Relaxed structures: Imma BaAg2(011) on C2/c Y2SiO5(10-1)

6 cells of BaAg2(011) on 2 of Y2SiO5(10-1), with [11-1] along [101]; the film is strained by +0.5% and −2.9% in the plane and +1.3% along its normal. The learned potential PET-MAD placed the film on the substrate, for up to three pairs of terminations. DFT then relaxed up to 6 Å on each side of the interface, with the rest of the substrate held and the rest of the film rigid, and the same atoms of each slab alone.

The strained slab of Imma BaAg2(011) alone (48 Ag and 24 Ba atoms), relaxed in r2SCAN+rVV10:
72
Lattice="0 12.4875 0 -13.4079 0 0 0 0 22.4" pbc="T T F"
Ba -4.651 0.052 6.503
Ba -9.12 2.134 6.503
Ba -0.182 4.215 6.503
Ba -4.651 6.296 6.503
Ba -9.12 8.377 6.503
Ba -0.182 10.459 6.503
Ag -1.514 1.079 6.956
Ag -5.983 3.161 6.956
Ag -10.453 5.242 6.956
Ag -1.514 7.323 6.956
Ag -5.983 9.404 6.956
Ag -10.453 11.486 6.956
Ag -12.243 1.02 7.598
Ag -3.304 3.101 7.598
Ag -7.773 5.182 7.598
Ag -12.243 7.263 7.598
Ag -3.304 9.345 7.598
Ag -7.774 11.426 7.598
Ag -6.805 1.241 8.906
Ag -11.274 3.322 8.906
Ag -2.335 5.404 8.906
Ag -6.805 7.485 8.906
Ag -11.274 9.566 8.906
Ag -2.335 11.647 8.906
Ag -4.145 1.151 9.905
Ag -8.614 3.233 9.905
Ag -13.084 5.314 9.905
Ag -4.145 7.395 9.905
Ag -8.614 9.476 9.905
Ag -13.084 11.558 9.905
Ba -9.941 0.119 10.022
Ba -1.003 2.201 10.022
Ba -5.472 4.282 10.022
Ba -9.941 6.363 10.022
Ba -1.003 8.444 10.022
Ba -5.472 10.526 10.022
Ba -6.748 1.334 12.377
Ba -11.217 3.416 12.377
Ba -2.278 5.497 12.377
Ba -6.748 7.578 12.377
Ba -11.217 9.659 12.377
Ba -2.278 11.741 12.377
Ag -12.537 0.311 12.505
Ag -3.598 2.392 12.505
Ag -8.068 4.474 12.505
Ag -12.537 6.555 12.505
Ag -3.598 8.636 12.505
Ag -8.068 10.717 12.505
Ag -9.875 0.221 13.487
Ag -0.936 2.302 13.487
Ag -5.406 4.383 13.487
Ag -9.875 6.464 13.487
Ag -0.936 8.546 13.487
Ag -5.406 10.627 13.487
Ag -4.436 0.443 14.798
Ag -8.906 2.524 14.798
Ag -13.375 4.606 14.798
Ag -4.436 6.687 14.798
Ag -8.906 8.768 14.798
Ag -13.375 10.849 14.798
Ag -1.757 0.385 15.443
Ag -6.226 2.466 15.443
Ag -10.696 4.547 15.443
Ag -1.757 6.628 15.443
Ag -6.226 8.71 15.443
Ag -10.696 10.791 15.443
Ba -12.03 1.406 15.897
Ba -3.092 3.488 15.897
Ba -7.561 5.569 15.897
Ba -12.03 7.65 15.897
Ba -3.092 9.731 15.897
Ba -7.561 11.813 15.897

The interface (48 Ag, 24 Ba, 160 O, 32 Si and 64 Y atoms), relaxed in r2SCAN+rVV10:
328
Lattice="0 12.4875 0 -13.4079 0 0 0 0 44.8" pbc="T T F"
O -9.46 6.205 6.812
O -2.756 6.205 6.812
O -7.301 12.444 6.815
O -0.597 12.444 6.815
O -11.432 11.562 7.249
O -4.728 11.562 7.249
O -12.034 5.324 7.251
O -5.33 5.324 7.251
Y -7.505 5.537 7.399
Y -0.8 5.537 7.399
Y -9.258 11.778 7.395
Y -2.554 11.778 7.395
Si -10.624 5.902 7.88
Si -3.92 5.902 7.88
Si -12.84 12.144 7.882
Si -6.136 12.144 7.882
O -7.407 3.556 8.005
O -0.704 3.556 8.005
O -9.353 9.799 8.006
O -2.649 9.799 8.006
Y -11.947 3.179 8.513
Y -5.243 3.179 8.513
Y -11.516 9.421 8.513
Y -4.812 9.421 8.513
O -12.511 0.965 8.82
O -5.807 0.965 8.82
O -10.191 4.616 8.821
O -3.487 4.616 8.821
O -10.945 7.208 8.823
O -4.24 7.208 8.823
O -13.268 10.86 8.828
O -6.564 10.86 8.828
O -7.731 5.846 9.538
O -1.027 5.846 9.538
O -9.031 12.091 9.534
O -2.327 12.091 9.534
O -10.101 2.072 9.654
O -3.397 2.072 9.654
O -13.364 8.314 9.655
O -6.66 8.314 9.655
Y -8.448 3.655 9.933
Y -1.744 3.655 9.933
Y -8.31 9.901 9.933
Y -1.606 9.901 9.933
O -12.797 3.321 10.444
O -6.093 3.321 10.444
O -10.667 9.565 10.444
O -3.963 9.565 10.444
Si -9.475 0.823 10.485
Si -2.771 0.823 10.485
Si -7.286 7.066 10.489
Si -0.582 7.066 10.489
Y -12.61 1.146 11.11
Y -5.906 1.146 11.11
Y -10.854 7.391 11.112
Y -4.15 7.391 11.112
O -8.174 1.468 11.245
O -1.47 1.468 11.245
O -8.587 7.712 11.247
O -1.883 7.712 11.247
O -10.54 0.327 11.604
O -3.836 0.327 11.604
O -12.926 6.572 11.611
O -6.222 6.572 11.611
O -10.487 5.271 11.846
O -3.783 5.271 11.846
O -12.979 11.515 11.845
O -6.275 11.515 11.845
O -8.118 4.165 12.249
O -1.414 4.165 12.249
O -8.642 10.408 12.249
O -1.938 10.408 12.249
Y -12.559 4.43 12.321
Y -5.855 4.43 12.321
Y -10.905 10.674 12.321
Y -4.201 10.674 12.321
Si -9.445 4.789 12.993
Si -2.741 4.789 12.993
Si -7.315 11.032 12.993
Si -0.611 11.032 12.993
O -12.759 2.274 13.064
O -6.055 2.274 13.064
O -10.705 8.518 13.064
O -4.001 8.518 13.064
Y -8.346 1.943 13.544
Y -1.642 1.943 13.544
Y -8.414 8.187 13.544
Y -1.71 8.187 13.544
O -10.065 3.474 13.735
O -3.361 3.474 13.735
O -13.399 9.718 13.735
O -6.695 9.718 13.735
O -9.074 6.005 13.986
O -2.37 6.005 13.986
O -7.686 12.249 13.986
O -0.982 12.249 13.986
O -12.426 4.715 14.573
O -5.722 4.715 14.573
O -11.038 10.959 14.573
O -4.334 10.959 14.573
O -10.047 1.002 14.824
O -3.344 1.002 14.824
O -6.713 7.246 14.824
O -0.009 7.246 14.824
Y -11.765 2.533 15.015
Y -5.062 2.533 15.015
Y -11.698 8.777 15.015
Y -4.994 8.777 15.015
O -7.353 2.202 15.495
O -0.649 2.202 15.495
O -9.407 8.446 15.495
O -2.703 8.446 15.495
Si -12.797 5.932 15.566
Si -6.093 5.932 15.566
Si -10.667 12.175 15.566
Si -3.963 12.175 15.566
Y -7.553 0.046 16.238
Y -0.849 0.046 16.238
Y -9.207 6.29 16.238
Y -2.503 6.29 16.238
O -11.994 0.312 16.31
O -5.29 0.312 16.31
O -11.47 6.556 16.31
O -4.766 6.556 16.31
O -7.142 5.444 16.713
O -0.438 5.444 16.713
O -9.618 11.688 16.713
O -2.914 11.688 16.713
O -9.618 4.157 16.913
O -2.914 4.157 16.913
O -7.142 10.4 16.913
O -0.438 10.4 16.913
O -11.994 3.046 17.315
O -5.29 3.046 17.315
O -11.47 9.289 17.315
O -4.766 9.289 17.315
Y -7.553 3.311 17.387
Y -0.849 3.311 17.387
Y -9.207 9.555 17.387
Y -2.503 9.555 17.387
O -7.353 1.155 18.13
O -0.649 1.155 18.13
Si -10.667 3.669 18.059
Si -3.963 3.669 18.059
O -9.407 7.399 18.13
O -2.703 7.399 18.13
Si -12.797 9.913 18.059
Si -6.093 9.913 18.059
Y -11.765 0.824 18.61
Y -5.062 0.824 18.61
Y -11.698 7.068 18.61
Y -4.994 7.068 18.61
O -10.047 2.355 18.802
O -3.344 2.355 18.802
O -6.713 8.599 18.802
O -0.009 8.599 18.802
O -11.038 4.886 19.052
O -4.334 4.886 19.052
O -12.426 11.13 19.052
O -5.722 11.13 19.052
O -7.686 3.596 19.639
O -0.982 3.596 19.639
O -9.074 9.84 19.639
O -2.37 9.84 19.639
O -13.399 6.127 19.89
O -6.695 6.127 19.89
O -10.065 12.37 19.89
O -3.361 12.37 19.89
Y -8.346 1.414 20.081
Y -1.642 1.414 20.081
Y -8.414 7.658 20.081
Y -1.71 7.658 20.081
O -12.759 1.083 20.561
O -6.055 1.083 20.561
Si -7.315 4.812 20.633
Si -0.611 4.812 20.633
O -10.705 7.327 20.561
O -4.001 7.327 20.561
Si -9.445 11.056 20.633
Si -2.741 11.056 20.633
Y -10.856 5.17 21.315
Y -4.189 5.163 21.303
Y -12.579 11.432 21.319
Y -5.892 11.403 21.305
O -8.625 5.439 21.397
O -1.917 5.455 21.404
O -8.134 11.683 21.396
O -1.442 11.677 21.435
O -12.932 4.325 21.736
O -6.211 4.271 21.694
O -10.546 10.54 21.704
O -3.837 10.557 21.726
O -10.505 2.87 21.904
O -6.262 9.147 21.934
O -3.788 2.954 21.951
O -12.975 9.292 22.064
O -8.116 1.86 22.356
O -1.447 1.88 22.436
Y -12.602 2.242 22.428
Y -5.845 2.179 22.444
O -8.636 8.075 22.377
O -1.914 8.222 22.445
Y -10.919 8.462 22.43
Y -4.165 8.462 22.433
Si -9.393 2.585 23.04
Si -2.743 2.594 23.133
Si -7.366 8.816 23.063
O -5.947 0.037 23.215
O -12.728 0.137 23.217
O -10.796 6.335 23.204
O -4.061 6.324 23.194
Si -0.627 8.891 23.229
Y -1.756 6.07 23.741
O -9.08 3.945 23.818
Y -8.541 6.089 23.837
O -7.783 10.146 23.841
Y -8.24 12.314 23.796
Y -1.607 12.309 23.818
O -2.38 3.924 23.953
O -0.102 7.658 24.149
O -3.307 1.494 24.201
O -0.921 10.167 24.176
O -9.825 1.568 24.261
O -6.876 7.812 24.268
O -6.645 5.085 24.483
O -10.15 11.382 24.53
O -6.101 2.379 24.687
O -12.275 2.643 24.689
O -13.388 5.118 24.745
O -4.197 8.677 24.686
O -10.886 8.751 24.679
O -3.366 11.297 24.811
Y -11.757 0.37 25.144
Y -4.998 6.497 25.158
Y -11.699 6.577 25.202
Y -5.161 0.215 25.281
Si -6.439 3.78 25.433
Si -10.483 10.096 25.481
Si -12.944 3.82 25.624
Si -3.734 9.926 25.621
O -9.602 5.842 25.736
O -2.826 5.979 25.745
O -7.204 11.994 25.677
O -0.52 12.454 25.79
Y -9.769 3.503 25.857
Y -7.193 9.809 25.92
Y -2.888 3.831 26.104
O -5.062 4.276 26.218
O -11.73 10.787 26.323
O -0.796 3.24 26.448
O -5.085 10.447 26.41
Y -0.503 10.408 26.402
O -7.652 3.601 26.504
O -11.706 4.471 26.49
O -9.27 9.82 26.525
O -2.549 9.444 26.631
Ba -1.829 7.188 27.831
Ag -6.428 7.259 28.137
Ba -0.733 1.425 28.235
Ag -10.983 2.019 28.327
Ag -12.179 8.235 28.284
Ba -9.775 5.894 28.367
Ba -9.963 11.41 28.475
Ba -5.941 3.713 28.618
Ag -4.005 0.934 28.653
Ag -6.794 0.417 28.85
Ba -5.099 10.032 28.948
Ag -2.216 11.135 29.01
Ag -2.621 4.188 29.176
Ag -13.168 4.448 29.642
Ag -8.348 8.597 29.731
Ag -13.094 10.438 29.738
Ag -8.723 2.241 29.82
Ag -4.297 6.45 29.828
Ag -12.058 0.454 30.846
Ag -12.137 6.829 30.765
Ag -3.201 2.329 31.031
Ag -3.018 8.757 31.018
Ag -7.575 10.984 30.979
Ag -7.749 4.634 31.118
Ag -0.489 2.46 31.901
Ag -9.491 6.705 31.913
Ag -9.442 0.433 31.996
Ba -6.242 1.369 32.038
Ba -10.857 3.584 31.973
Ag -4.97 4.534 31.99
Ag -0.41 8.727 32.029
Ba -1.784 5.608 32.055
Ba -6.31 7.649 32.108
Ba -10.698 9.758 32.085
Ba -1.77 11.854 32.078
Ag -4.947 10.686 32.194
Ba -12.029 0.562 34.455
Ba -3.09 2.643 34.455
Ba -7.559 4.724 34.455
Ba -12.029 6.806 34.455
Ba -3.09 8.887 34.455
Ba -7.559 10.968 34.455
Ag -8.879 1.62 34.582
Ag -13.349 3.701 34.582
Ag -4.41 5.782 34.582
Ag -8.879 7.864 34.582
Ag -13.349 9.945 34.582
Ag -4.41 12.026 34.582
Ag -6.218 1.529 35.565
Ag -10.687 3.611 35.565
Ag -1.748 5.692 35.565
Ag -6.218 7.773 35.565
Ag -10.687 9.854 35.565
Ag -1.748 11.936 35.565
Ag -0.779 1.752 36.876
Ag -5.248 3.833 36.876
Ag -9.717 5.914 36.876
Ag -0.779 7.996 36.876
Ag -5.248 10.077 36.876
Ag -9.717 12.158 36.876
Ag -11.507 1.693 37.521
Ag -2.569 3.774 37.521
Ag -7.038 5.856 37.521
Ag -11.507 7.937 37.521
Ag -2.569 10.018 37.521
Ag -7.038 12.1 37.521
Ba -3.903 0.634 37.975
Ba -8.373 2.715 37.975
Ba -12.842 4.796 37.975
Ba -3.903 6.878 37.975
Ba -8.373 8.959 37.975
Ba -12.842 11.04 37.975
